Relaxed structures from a DFT study of these cases:
- Mg on In's site with added H near the interface of amorphous Al2O3 on bixbyite In2O3(001)
- Mg on In's site near the interface of amorphous Al2O3 on bixbyite In2O3(001)

They can include metastable forms and reference structures, such as a clean host or a free molecule. Learned potentials proposed many of the starting structures, and made any amorphous part.

A periodic cell (Al44HIn47MgO138, charge +1, net moment 1 μB), relaxed in r2SCAN:
231
Lattice="10.1571 0 0 0 10.1571 0 0 0 26.5713" pbc="T T T"
O 6.689 4.112 0.056
O 2.108 4.534 0.149
O 3.889 9.342 0.315
In 0.177 4.939 0.999
In 2.62 7.718 0.972
In 0.206 9.789 1.067
In 7.946 2.703 1.165
In 2.745 2.764 1.173
In 5.298 5.398 1.166
In 7.618 7.708 1.173
In 5.253 0.493 1.29
O 9.315 1.217 2.073
O 1.199 6.406 2.119
O 6.325 9.068 2.131
O 4.249 3.97 2.188
O 3.993 6.742 2.301
O 1.713 9.13 2.41
O 3.657 1.297 2.538
O 8.808 4.149 2.475
O 6.757 6.282 2.495
O 9.083 8.627 2.473
O 6.518 1.71 2.585
O 1.397 3.617 2.585
In 7.838 0.103 3.34
In 2.676 5.208 3.304
In 10.014 2.684 3.675
In 0.488 7.733 3.671
In 5.52 7.715 3.665
In 4.932 2.646 3.757
In 2.665 0.132 3.998
In 7.801 5.208 4.046
O 4.01 8.695 4.734
O 8.768 1.27 4.847
O 1.368 1.708 4.811
O 6.458 3.657 4.801
O 9.11 6.794 4.827
O 6.795 9.163 4.844
O 3.669 4.114 4.877
O 1.74 6.336 4.858
O 6.336 6.416 5.231
O 1.26 9.102 5.209
O 4.106 1.313 5.265
O 9.224 4.026 5.251
In 0.172 0.507 6.226
In 2.699 2.693 6.234
In 7.79 2.682 6.218
In 5.223 4.881 6.232
In 0.172 5.572 6.238
In 2.694 7.757 6.215
In 7.755 7.761 6.228
In 5.237 9.948 6.206
O 9.183 9.128 7.148
O 6.349 1.349 7.163
O 1.286 4.045 7.196
O 4.113 6.423 7.197
O 6.807 4.109 7.528
O 3.655 9.196 7.532
O 1.724 1.281 7.574
O 9.13 1.739 7.64
O 8.759 6.364 7.629
O 1.354 6.816 7.634
O 6.423 8.741 7.623
O 4.039 3.653 7.657
In 7.761 0.179 8.405
In 2.691 5.227 8.469
In 9.987 7.841 8.718
In 0.5 2.736 8.784
In 5.577 2.69 8.771
In 4.891 7.783 8.756
In 2.692 0.17 9.1
In 7.768 5.188 9.077
O 6.51 6.809 9.819
O 6.811 1.301 9.937
O 4.016 1.737 9.917
O 9.132 3.745 9.886
O 1.346 8.766 9.881
O 8.733 9.212 9.919
O 1.711 4.129 9.992
O 3.687 6.39 9.961
O 1.25 1.364 10.341
O 6.357 4.067 10.291
O 4.112 9.153 10.305
O 9.41 6.543 10.471
H 10.106 6.796 11.13
In 5.192 0.565 11.326
In 2.672 2.7 11.334
In 7.813 2.756 11.293
Mg 0.192 4.693 11.345
In 5.268 5.614 11.295
In 2.696 7.827 11.3
In 7.693 7.852 11.29
In 0.126 10.015 11.313
O 4.139 4.052 12.161
O 6.268 9.166 12.233
O 1.173 6.433 12.26
O 9.185 1.383 12.373
O 6.425 1.847 12.616
O 8.796 4.145 12.639
O 6.803 6.397 12.596
O 9.1 8.771 12.637
O 4.013 6.884 12.692
O 1.686 9.199 12.655
O 3.622 1.331 12.839
O 1.373 3.648 12.755
In 2.684 5.278 13.347
In 7.674 0.169 13.426
In 4.922 2.792 13.828
In 0.42 7.724 13.803
In 9.993 2.777 13.92
In 5.487 7.778 13.937
In 7.901 5.329 14.133
In 2.534 0.109 14.267
O 3.877 4.369 14.805
O 8.928 7 14.89
O 6.964 8.994 14.862
O 6.714 3.617 15.05
O 4.135 9.103 15.008
O 1.057 1.457 15.101
O 8.669 1.155 15.195
O 5.793 1.306 15.173
O 2.06 6.331 15.206
O 6.135 6.207 15.254
O 9.343 4.179 15.388
O 1.092 8.947 15.432
Al 7.252 2.054 15.77
Al 7.974 8.094 15.92
Al 4.752 0.23 16.059
Al 10.115 0.211 16.093
Al 5.986 4.767 16.206
O 3.334 1.247 16.315
Al 3.073 5.008 16.265
O 1.631 3.942 16.449
Al 1.688 7.39 16.633
Al 1.884 2.146 16.752
Al 0.07 4.819 16.756
O 9.104 9.084 16.907
O 4.618 4.127 17.139
O 0.163 6.548 17.251
O 7.016 7.661 17.34
O 7.434 4.906 17.359
O 0.581 1.132 17.542
O 7.313 2.124 17.54
O 5.618 10.012 17.517
O 3.022 6.288 17.556
O 1.414 8.594 17.98
Al 9.819 8.133 18.32
Al 7.995 3.538 18.403
O 9.769 4.001 18.378
Al 7.424 6.332 18.368
O 2.392 2.827 18.528
Al 5.845 8.46 18.46
Al 4.117 3.243 18.568
Al 6.517 0.892 18.689
O 4.165 8.239 18.947
O 5.913 6.515 19.228
Al 0.704 0.724 19.272
Al 3.779 6.429 19.264
Al 2.55 8.768 19.284
O 4.989 1.858 19.376
O 8.733 6.962 19.421
Al 1.062 3.595 19.468
O 6.806 9.446 19.563
O 9.711 9.523 19.617
O 6.893 3.961 19.704
O 4.166 4.596 19.694
O 2.402 0.293 19.77
O 7.687 1.477 20.021
O 2.165 7.256 20.099
O 0.247 2.186 20.215
O 1.78 4.716 20.647
Al 5.859 5.298 20.593
Al 8.203 9.879 20.638
Al 3.9 1.019 20.748
Al 6.464 2.582 20.886
O 4.348 6.35 21.193
Al 8.451 6.814 21.221
Al 1.498 6.318 21.424
O 3.058 2.427 21.528
Al 3.579 4.226 21.474
Al 9.267 2.299 21.629
O 5.526 1.21 21.707
O 7.17 5.757 21.742
O 5.397 3.933 21.771
O 7.858 8.414 21.782
O 3.699 9.489 21.755
O 9.942 6.153 21.945
O 9.111 0.56 22.039
O 7.747 3.021 22.063
Al 3.949 7.737 22.17
O 0.173 3.383 22.613
O 2.308 7.301 22.726
Al 1.87 2.794 22.913
O 1.448 0.917 22.967
Al 6.818 4.224 23.069
O 2.799 4.454 23.075
Al 2.901 10.127 23.186
Al 6.96 8.329 23.33
Al 10.108 0.048 23.397
Al 5.694 1.162 23.442
Al 9.867 4.972 23.372
O 5.212 7.826 23.471
O 0.049 8.535 23.941
O 6.885 10.03 23.993
O 4.089 0.866 24.124
O 6.163 2.702 24.12
O 8.306 4.704 24.119
O 5.904 5.336 24.245
O 7.856 7.328 24.449
O 0.84 5.806 24.488
Al 1.705 7.591 24.467
O 2.52 9.222 24.603
O 1.723 2.983 24.69
O 9.469 1.025 24.798
Al 2.458 4.766 24.934
Al 4.901 6.667 24.856
O 3.171 6.652 25.239
Al 7.887 0.387 25.387
Al 7.416 5.691 25.358
Al 9.382 7.755 25.385
Al 0.489 2.157 25.595
O 4.282 4.369 25.592
Al 3.226 0.356 25.736
Al 5.525 3 25.724
O 6.011 6.797 26.298
O 0.87 7.994 26.282
O 8.561 9.161 26.317
O 6.862 1.354 26.416
O 1.601 1.049 26.54
O 4.261 1.868 26.467
O 8.784 6.317 26.532
O 9.656 3.203 26.554

A periodic cell (Al44HIn47MgO138, charge +2), relaxed in HSE06:
231
Lattice="10.1571 0 0 0 10.1571 0 0 0 26.5713" pbc="T T T"
O 6.45 4.001 0.16
O 1.951 4.517 0.272
O 3.867 9.494 0.354
In 2.679 7.789 0.94
In 7.867 2.694 1.106
In 0.075 4.966 1.066
In 7.605 7.762 1.134
In 0.209 9.843 1.065
In 5.292 0.577 1.233
In 2.705 2.792 1.226
In 5.348 5.435 1.253
O 9.306 1.241 2.1
O 1.177 6.436 2.144
O 6.31 9.097 2.13
O 4.187 4.049 2.232
O 3.999 6.798 2.321
O 1.705 9.171 2.415
O 3.658 1.342 2.543
O 8.737 4.135 2.478
O 6.789 6.347 2.525
O 9.065 8.662 2.482
O 6.495 1.728 2.624
O 1.372 3.626 2.679
In 7.816 0.122 3.31
In 2.639 5.248 3.284
In 0.472 7.765 3.641
In 5.515 7.762 3.642
In 4.902 2.676 3.737
In 9.97 2.677 3.653
In 2.656 0.157 3.97
In 7.784 5.223 4.042
O 4.007 8.721 4.749
O 1.335 1.703 4.823
O 6.425 3.68 4.804
O 9.104 6.805 4.844
O 8.739 1.269 4.865
O 3.637 4.137 4.897
O 1.726 6.355 4.87
O 6.786 9.187 4.858
O 6.316 6.436 5.238
O 1.254 9.113 5.211
O 4.085 1.333 5.274
O 9.189 4.036 5.255
In 0.153 0.514 6.194
In 2.663 2.704 6.192
In 7.761 2.683 6.177
In 5.191 4.892 6.191
In 0.161 5.581 6.195
In 2.682 7.77 6.179
In 7.738 7.77 6.197
In 5.216 9.952 6.171
O 9.17 9.14 7.147
O 6.329 1.335 7.16
O 1.247 4.055 7.194
O 4.099 6.425 7.204
O 6.759 4.085 7.51
O 3.651 9.191 7.543
O 1.688 1.293 7.588
O 1.349 6.822 7.62
O 6.418 8.732 7.636
O 9.09 1.755 7.654
O 3.994 3.652 7.651
O 8.743 6.377 7.659
In 7.748 0.173 8.358
In 2.666 5.229 8.41
In 5.506 2.637 8.696
In 0.47 2.741 8.748
In 4.876 7.778 8.718
In 10.011 7.866 8.661
In 7.717 5.158 9.009
In 2.675 0.165 9.068
O 6.761 1.242 9.925
O 3.986 1.699 9.929
O 9.096 3.764 9.934
O 3.658 6.383 9.945
O 6.486 6.78 9.876
O 1.352 8.778 9.894
O 8.747 9.242 9.905
O 1.701 4.127 9.957
O 6.29 4.003 10.212
O 1.21 1.379 10.349
O 4.117 9.129 10.31
O 9.507 6.609 10.467
H 0.025 6.935 11.092
In 7.718 2.708 11.19
Mg 0.228 4.802 11.198
In 5.2 5.516 11.184
In 7.75 7.862 11.202
In 5.178 0.505 11.307
In 2.621 2.691 11.305
In 2.737 7.823 11.295
In 0.135 10.031 11.287
O 4.068 4.019 12.145
O 7.247 5.848 12.322
O 1.262 6.457 12.281
O 6.29 9.031 12.258
O 9.131 1.52 12.391
O 8.249 4.737 12.379
O 6.397 1.789 12.597
O 9.104 8.825 12.607
O 1.187 3.689 12.69
O 4.189 6.82 12.659
O 1.702 9.188 12.655
O 3.592 1.303 12.839
In 2.689 5.25 13.347
In 7.655 0.143 13.434
In 4.891 2.71 13.846
In 0.427 7.742 13.781
In 10.102 2.613 13.974
In 5.415 7.813 14.051
In 2.562 0.055 14.288
In 7.921 5.304 14.418
O 3.808 4.243 14.772
O 8.899 7.053 14.829
O 6.969 8.953 14.876
O 1.085 1.343 15.115
O 6.721 3.551 15.094
O 4.118 9.06 15.063
O 8.685 1.108 15.191
O 5.799 1.219 15.169
O 9.413 4.122 15.247
O 6.076 6.097 15.151
O 2.129 6.273 15.2
O 1.093 8.876 15.433
Al 7.243 1.967 15.793
Al 8.008 8.112 15.971
Al 0.01 0.129 16.136
Al 4.769 0.167 16.129
O 3.357 1.195 16.263
Al 5.974 4.715 16.252
Al 3.034 4.898 16.26
O 1.596 3.817 16.366
Al 0.073 4.718 16.716
Al 1.642 7.252 16.669
Al 1.933 2.07 16.789
O 9.133 9.06 16.953
O 4.59 4.075 17.102
O 0.081 6.445 17.127
O 7.456 4.862 17.336
O 7.039 7.565 17.315
O 7.287 2.044 17.543
O 0.645 1.05 17.553
O 2.818 6.088 17.604
O 5.591 9.886 17.58
O 1.439 8.456 18.017
O 9.751 3.895 18.278
Al 7.982 3.447 18.408
Al 7.594 6.301 18.384
Al 9.854 8.156 18.41
O 2.433 2.787 18.467
Al 4.158 3.197 18.576
Al 5.848 8.274 18.582
Al 6.499 0.802 18.736
O 4.126 7.973 18.928
Al 0.756 0.709 19.31
Al 2.599 8.707 19.339
O 4.991 1.8 19.36
Al 1.08 3.594 19.368
Al 3.315 6.199 19.39
O 6.212 6.586 19.371
O 8.9 6.947 19.429
O 4.274 4.569 19.649
O 6.823 9.389 19.59
O 9.738 9.543 19.626
O 2.455 0.259 19.749
O 6.921 3.921 19.693
O 7.697 1.447 20.021
O 0.289 2.204 20.173
O 1.859 4.913 20.207
O 2.108 7.334 20.299
Al 5.94 5.336 20.596
Al 8.226 9.844 20.674
Al 3.938 1.017 20.784
Al 6.5 2.584 20.917
O 4.294 6.274 21.198
Al 8.572 6.792 21.259
Al 3.711 4.246 21.423
O 3.104 2.49 21.497
Al 9.283 2.281 21.596
Al 1.669 6.175 21.642
O 5.544 1.242 21.726
O 7.311 5.688 21.718
O 5.462 3.957 21.775
O 7.9 8.379 21.794
O 3.744 9.51 21.768
O 9.177 0.549 22.017
O 10.059 6.127 21.994
O 7.772 2.969 22.092
Al 3.996 7.727 22.193
O 0.163 3.408 22.506
O 2.495 4.687 22.654
Al 1.84 2.874 22.818
O 1.5 0.989 22.938
O 2.41 7.362 22.86
Al 6.951 4.251 23.088
Al 2.942 0.008 23.202
Al 6.945 8.315 23.343
Al 0.017 0.091 23.406
Al 9.975 4.973 23.404
Al 5.736 1.205 23.477
O 5.229 7.748 23.481
O 0.125 8.588 23.958
O 6.908 10.042 23.974
O 4.115 0.937 24.118
O 6.169 2.75 24.159
O 8.444 4.702 24.159
O 6.136 5.407 24.169
O 7.96 7.414 24.438
Al 1.769 7.718 24.539
O 1.663 3.174 24.596
O 0.877 5.889 24.556
O 2.505 9.367 24.656
O 9.5 1.071 24.779
Al 4.839 6.368 24.893
Al 2.333 4.887 25.169
Al 7.505 5.839 25.241
O 4.113 4.603 25.297
Al 7.935 0.364 25.372
Al 9.463 7.802 25.399
O 3.146 6.827 25.459
Al 0.476 2.271 25.573
Al 5.268 3.282 25.574
Al 3.231 0.49 25.748
O 6.036 6.732 26.293
O 0.889 8.095 26.333
O 8.624 9.169 26.32
O 4.219 2.018 26.431
O 1.593 1.189 26.532
O 6.95 1.172 26.52
O 8.799 6.362 26.538
O 9.588 3.232 26.563

A periodic cell (Al44HIn47MgO138, charge +2), relaxed in HSE06:
231
Lattice="10.1571 0 0 0 10.1571 0 0 0 26.5713" pbc="T T T"
O 6.448 3.999 0.162
O 1.952 4.513 0.27
O 3.869 9.495 0.354
In 2.682 7.786 0.935
In 7.869 2.694 1.103
In 0.077 4.965 1.061
In 7.601 7.763 1.126
In 0.208 9.843 1.056
In 5.291 0.581 1.232
In 2.706 2.795 1.227
In 5.344 5.434 1.251
O 9.307 1.243 2.095
O 1.187 6.428 2.141
O 6.307 9.099 2.126
O 4.186 4.052 2.246
O 3.997 6.797 2.323
O 1.705 9.171 2.405
O 3.658 1.347 2.544
O 8.741 4.133 2.474
O 6.787 6.348 2.512
O 9.063 8.669 2.464
O 6.491 1.735 2.625
O 1.377 3.622 2.686
In 7.814 0.125 3.301
In 2.641 5.244 3.297
In 0.468 7.76 3.618
In 5.513 7.764 3.637
In 4.901 2.679 3.744
In 9.969 2.674 3.654
In 2.651 0.163 3.959
In 7.789 5.228 4.027
O 4.003 8.734 4.741
O 1.329 1.703 4.839
O 6.429 3.685 4.811
O 9.101 6.806 4.786
O 8.729 1.271 4.857
O 3.638 4.14 4.929
O 1.723 6.345 4.883
O 6.784 9.192 4.852
O 6.316 6.439 5.216
O 1.244 9.112 5.184
O 4.079 1.336 5.274
O 9.2 4.028 5.255
In 0.128 0.481 6.176
In 2.666 2.691 6.205
In 7.749 2.695 6.186
In 5.232 4.899 6.204
In 0.135 5.589 6.188
In 2.669 7.8 6.163
In 7.748 7.771 6.175
In 5.22 9.96 6.17
O 6.308 1.355 7.169
O 4.122 6.46 7.177
O 9.175 9.116 7.163
O 1.222 4.043 7.29
O 8.73 6.363 7.534
O 3.645 9.203 7.54
O 1.672 1.285 7.585
O 9.056 1.714 7.617
O 6.794 4.118 7.558
O 1.342 6.84 7.603
O 6.41 8.735 7.621
O 3.997 3.668 7.664
In 2.686 5.285 8.273
In 7.727 0.152 8.353
In 0.393 2.663 8.712
In 5.534 2.68 8.728
In 4.868 7.796 8.729
In 9.97 7.803 8.721
In 2.682 0.176 9.068
In 7.813 5.242 9.077
O 6.762 1.252 9.921
O 6.386 6.813 9.895
O 1.34 8.809 9.882
O 8.744 9.281 9.915
O 3.978 1.719 9.956
O 9.197 3.7 9.95
O 3.586 6.344 9.952
O 1.809 4.398 10.143
O 6.356 4.027 10.241
O 1.207 1.448 10.332
O 9.222 6.487 10.269
O 4.095 9.129 10.312
H 2.444 5.027 10.531
In 7.757 2.698 11.19
In 5.213 5.525 11.189
In 7.801 7.816 11.185
In 5.203 0.489 11.297
Mg 0.087 5.025 11.254
In 2.691 7.83 11.296
In 0.125 10.041 11.27
In 2.61 2.623 11.413
O 4.05 4.027 12.128
O 6.308 9.016 12.245
O 1.274 6.449 12.315
O 9.146 1.505 12.394
O 8.297 4.732 12.376
O 7.264 5.817 12.355
O 6.409 1.785 12.594
O 4.186 6.822 12.649
O 9.101 8.834 12.607
O 1.693 9.222 12.641
O 1.192 3.685 12.708
O 3.604 1.29 12.867
In 7.661 0.126 13.425
In 2.691 5.255 13.377
In 0.403 7.757 13.747
In 4.915 2.705 13.852
In 10.106 2.609 13.98
In 5.423 7.811 14.034
In 2.559 0.035 14.308
In 7.928 5.303 14.43
O 3.826 4.228 14.777
O 8.903 7.053 14.832
O 6.967 8.951 14.879
O 1.089 1.338 15.123
O 6.732 3.545 15.095
O 4.127 9.05 15.061
O 8.691 1.099 15.19
O 5.803 1.216 15.177
O 6.077 6.093 15.154
O 2.171 6.258 15.23
O 9.417 4.117 15.255
O 1.088 8.864 15.419
Al 7.252 1.958 15.795
Al 8.008 8.11 15.972
Al 0.012 0.122 16.135
Al 4.777 0.156 16.13
O 3.359 1.175 16.273
Al 5.978 4.709 16.251
Al 3.048 4.887 16.273
O 1.606 3.807 16.369
Al 0.084 4.708 16.721
Al 1.652 7.234 16.676
Al 1.937 2.059 16.793
O 9.136 9.053 16.955
O 4.6 4.066 17.109
O 0.088 6.435 17.129
O 7.46 4.855 17.337
O 7.043 7.559 17.317
O 7.296 2.036 17.545
O 0.648 1.041 17.556
O 2.822 6.069 17.627
O 5.599 9.878 17.582
O 1.445 8.448 18.013
O 9.758 3.889 18.284
Al 7.988 3.442 18.409
Al 7.597 6.295 18.385
Al 9.859 8.147 18.407
O 2.438 2.779 18.472
Al 4.163 3.189 18.581
Al 5.853 8.268 18.584
Al 6.506 0.795 18.738
O 4.131 7.968 18.933
Al 0.759 0.701 19.312
Al 2.602 8.699 19.339
O 4.997 1.791 19.363
Al 1.087 3.586 19.374
Al 3.325 6.193 19.4
O 6.215 6.577 19.373
O 8.905 6.939 19.429
O 6.829 9.381 19.592
O 9.744 9.533 19.627
O 6.926 3.911 19.695
O 4.281 4.559 19.655
O 2.459 0.25 19.751
O 7.702 1.439 20.025
O 0.294 2.195 20.177
O 1.867 4.899 20.222
O 2.111 7.326 20.301
Al 5.944 5.325 20.596
Al 8.231 9.835 20.674
Al 3.941 1.009 20.785
Al 6.504 2.575 20.919
O 4.296 6.268 21.2
Al 8.575 6.784 21.258
Al 3.712 4.239 21.426
O 3.107 2.481 21.499
Al 9.285 2.274 21.597
Al 1.673 6.168 21.646
O 5.546 1.235 21.728
O 7.314 5.68 21.719
O 5.465 3.949 21.778
O 7.904 8.372 21.794
O 3.747 9.504 21.771
O 9.18 0.542 22.018
O 10.062 6.12 21.995
O 7.774 2.961 22.094
Al 3.998 7.722 22.193
O 0.166 3.401 22.508
O 2.502 4.679 22.665
Al 1.843 2.867 22.82
O 1.503 0.983 22.939
O 2.413 7.355 22.861
Al 6.952 4.244 23.087
Al 2.944 0.003 23.204
Al 6.947 8.309 23.341
Al 0.02 0.085 23.406
Al 9.975 4.967 23.404
Al 5.736 1.2 23.477
O 5.231 7.742 23.481
O 0.127 8.582 23.956
O 6.908 10.036 23.973
O 4.115 0.934 24.12
O 6.171 2.744 24.161
O 8.445 4.696 24.16
O 6.136 5.4 24.169
O 7.961 7.407 24.436
Al 1.77 7.713 24.539
O 1.666 3.166 24.598
O 0.878 5.882 24.556
O 2.505 9.364 24.657
O 9.502 1.067 24.778
Al 4.841 6.364 24.891
Al 2.334 4.88 25.163
Al 7.506 5.833 25.239
O 4.114 4.601 25.3
Al 7.935 0.362 25.369
Al 9.464 7.796 25.396
O 3.148 6.825 25.459
Al 0.476 2.267 25.572
Al 5.269 3.28 25.573
Al 3.231 0.488 25.749
O 6.036 6.73 26.29
O 0.889 8.089 26.331
O 8.624 9.164 26.312
O 4.219 2.018 26.432
O 1.593 1.186 26.532
O 6.952 1.169 26.52
O 8.8 6.358 26.536
O 9.589 3.231 26.56

A periodic cell (Al44HIn47MgO138), relaxed in HSE06:
231
Lattice="10.1571 0 0 0 10.1571 0 0 0 26.5713" pbc="T T T"
O 9.576 3.228 -0.001
O 6.434 3.991 0.179
O 1.939 4.5 0.256
O 3.863 9.492 0.36
In 2.672 7.784 0.954
In 7.862 2.69 1.125
In 0.079 4.954 1.087
In 7.608 7.761 1.15
In 0.206 9.841 1.081
In 2.704 2.795 1.24
In 5.284 0.577 1.25
In 5.351 5.439 1.273
O 9.305 1.242 2.106
O 1.183 6.435 2.149
O 6.309 9.096 2.136
O 4.182 4.051 2.242
O 4.002 6.799 2.33
O 1.708 9.173 2.421
O 8.733 4.137 2.489
O 6.793 6.348 2.536
O 9.069 8.662 2.487
O 3.655 1.346 2.553
O 6.49 1.729 2.634
O 1.363 3.637 2.68
In 7.818 0.126 3.333
In 2.644 5.249 3.318
In 9.973 2.68 3.686
In 0.477 7.764 3.664
In 5.521 7.768 3.674
In 4.905 2.683 3.765
In 2.66 0.159 3.998
In 7.789 5.228 4.072
O 1.346 1.709 4.835
O 6.434 3.684 4.822
O 9.106 6.809 4.846
O 4.005 8.726 4.758
O 8.744 1.279 4.869
O 3.648 4.139 4.91
O 1.727 6.365 4.881
O 6.787 9.189 4.862
O 6.322 6.44 5.248
O 1.255 9.118 5.216
O 4.093 1.336 5.28
O 9.199 4.042 5.267
In 0.159 0.515 6.228
In 2.681 2.708 6.236
In 7.77 2.691 6.222
In 5.203 4.899 6.238
In 0.164 5.588 6.238
In 2.681 7.776 6.22
In 7.746 7.779 6.231
In 5.223 9.967 6.212
O 6.338 1.357 7.178
O 1.27 4.058 7.204
O 4.096 6.436 7.21
O 9.175 9.137 7.161
O 6.784 4.112 7.535
O 3.648 9.203 7.546
O 1.711 1.291 7.588
O 9.116 1.744 7.646
O 8.748 6.375 7.642
O 1.343 6.825 7.643
O 6.411 8.755 7.631
O 4.024 3.664 7.673
In 7.753 0.187 8.408
In 2.676 5.234 8.469
In 9.978 7.845 8.721
In 0.49 2.738 8.784
In 5.559 2.693 8.773
In 4.882 7.788 8.757
In 2.68 0.171 9.106
In 7.754 5.183 9.069
O 6.5 6.803 9.82
O 6.797 1.304 9.94
O 4.011 1.725 9.924
O 9.115 3.743 9.881
O 1.338 8.768 9.889
O 8.724 9.213 9.917
O 1.705 4.12 9.985
O 3.679 6.393 9.961
O 1.242 1.362 10.347
O 6.35 4.063 10.288
O 4.1 9.15 10.311
O 9.411 6.551 10.479
H 10.106 6.79 11.136
In 5.187 0.557 11.33
In 2.67 2.696 11.332
In 7.793 2.748 11.294
Mg 0.179 4.676 11.338
In 5.254 5.602 11.288
In 2.693 7.823 11.305
In 7.686 7.848 11.284
In 0.121 10.012 11.313
O 4.134 4.041 12.155
O 6.274 9.163 12.229
O 1.173 6.43 12.272
O 9.165 1.37 12.37
O 6.415 1.831 12.629
O 8.776 4.125 12.625
O 6.792 6.389 12.581
O 9.096 8.771 12.622
O 1.356 3.635 12.735
O 4.01 6.865 12.687
O 1.681 9.191 12.655
O 3.621 1.312 12.835
In 2.68 5.258 13.34
In 7.667 0.148 13.435
In 0.403 7.726 13.789
In 4.908 2.747 13.853
In 9.991 2.75 13.9
In 5.501 7.743 13.934
In 7.885 5.305 14.114
In 2.557 0.07 14.274
O 3.801 4.272 14.781
O 8.913 6.982 14.845
O 6.979 8.952 14.863
O 4.159 9.053 14.981
O 1.046 1.407 15.065
O 6.704 3.576 15.076
O 8.664 1.124 15.198
O 5.795 1.25 15.2
O 6.127 6.15 15.23
O 2.091 6.283 15.215
O 9.325 4.155 15.335
O 1.097 8.898 15.427
Al 7.245 2.012 15.783
Al 7.994 8.061 15.932
Al 4.773 0.142 16.08
Al 10.129 0.173 16.078
O 3.332 1.164 16.238
Al 6.025 4.75 16.239
Al 3.037 4.934 16.254
O 1.59 3.867 16.406
Al 1.649 7.303 16.646
Al 1.906 2.087 16.708
Al 0.043 4.773 16.71
O 9.131 9.056 16.906
O 4.62 4.102 17.098
O 0.094 6.504 17.187
O 7.448 4.883 17.391
O 7.056 7.608 17.351
O 0.63 1.071 17.518
O 7.295 2.067 17.553
O 2.842 6.13 17.606
O 5.563 9.903 17.581
O 1.453 8.497 18.014
O 9.755 3.939 18.308
Al 9.854 8.139 18.347
Al 7.989 3.482 18.404
Al 7.584 6.328 18.396
O 2.447 2.774 18.453
Al 4.164 3.21 18.541
Al 5.85 8.303 18.57
Al 6.503 0.822 18.712
O 4.136 7.992 18.963
Al 0.756 0.704 19.257
Al 1.091 3.586 19.336
Al 2.593 8.712 19.337
O 5.005 1.825 19.375
Al 3.351 6.223 19.371
O 6.208 6.603 19.4
O 8.895 6.958 19.443
O 4.284 4.575 19.639
O 6.813 9.415 19.591
O 9.733 9.54 19.595
O 6.932 3.913 19.72
O 2.454 0.262 19.757
O 7.712 1.45 20.044
O 0.296 2.191 20.151
O 1.88 4.878 20.234
O 2.11 7.324 20.29
Al 5.938 5.321 20.59
Al 8.235 9.837 20.649
Al 3.925 1.024 20.768
Al 6.48 2.576 20.912
O 4.281 6.265 21.207
Al 8.562 6.787 21.246
Al 3.679 4.253 21.399
Al 9.249 2.268 21.541
O 3.091 2.486 21.501
Al 1.665 6.168 21.626
O 5.524 1.238 21.733
O 7.304 5.683 21.732
O 5.44 3.955 21.779
O 7.895 8.377 21.792
O 3.737 9.506 21.776
O 9.177 0.54 22.009
O 10.054 6.125 21.989
O 7.749 2.95 22.107
Al 3.986 7.724 22.188
O 0.138 3.394 22.48
O 2.481 4.681 22.672
Al 1.816 2.868 22.8
O 2.4 7.356 22.858
O 1.496 0.984 22.951
Al 6.94 4.249 23.08
Al 2.94 0.01 23.205
Al 6.94 8.313 23.334
Al 0.006 0.095 23.4
Al 9.97 4.962 23.387
Al 5.729 1.207 23.476
O 5.223 7.74 23.479
O 0.12 8.593 23.964
O 6.9 10.039 23.979
O 4.112 0.933 24.129
O 6.161 2.745 24.173
O 8.441 4.703 24.157
O 6.133 5.399 24.179
O 7.953 7.418 24.44
Al 1.765 7.713 24.537
O 1.632 3.17 24.583
O 0.864 5.888 24.553
O 2.507 9.36 24.658
O 9.489 1.068 24.782
Al 4.832 6.359 24.896
Al 2.318 4.874 25.148
Al 7.505 5.841 25.238
O 4.1 4.594 25.288
Al 7.926 0.361 25.378
Al 9.459 7.802 25.402
O 3.14 6.824 25.46
Al 0.464 2.268 25.576
Al 5.259 3.28 25.581
Al 3.226 0.485 25.753
O 6.029 6.725 26.297
O 0.885 8.094 26.336
O 8.619 9.166 26.325
O 4.211 2.016 26.439
O 1.587 1.187 26.531
O 6.946 1.167 26.531
O 8.794 6.362 26.54
